Relaxed crystal structures

LiZnCl3 (Cmc21), relaxed in r2SCAN:
{"group": "Cmc2_1", "cell": {"a": 3.68, "b": 19.831, "c": 6.159}, "sites": [["Li", "4a", 0, 0.1812, 0], ["Zn", "4a", 0, 0.3864, 0.0417], ["Cl", "4a", 0, 0.0591, 0.6778], ["Cl", "4a", 0, 0.2848, 0.2208], ["Cl", "4a", 0, 0.3805, 0.6814]]}

RbZnBr3 (P21), relaxed in r2SCAN:
{"group": "P2_1", "cell": {"a": 7.385, "b": 6.243, "c": 9.121, "beta": 114.38}, "sites": [["Rb", "2a", 0.0515, 0, 0.2529], ["Zn", "2a", 0.4806, 0.0892, 0.8599], ["Br", "2a", 0.1652, 0.999, 0.66], ["Br", "2a", 0.2229, 0.5014, 0.1681], ["Br", "2a", 0.4871, 0.4889, 0.8691]]}

RbZnCl3 (P21), relaxed in r2SCAN:
{"group": "P2_1", "cell": {"a": 7.013, "b": 5.859, "c": 8.686, "beta": 112.57}, "sites": [["Rb", "2a", 0.0456, 0, 0.255], ["Zn", "2a", 0.4859, 0.0806, 0.8583], ["Cl", "2a", 0.1817, 0.9974, 0.6625], ["Cl", "2a", 0.2155, 0.4981, 0.1626], ["Cl", "2a", 0.4938, 0.4823, 0.8768]]}
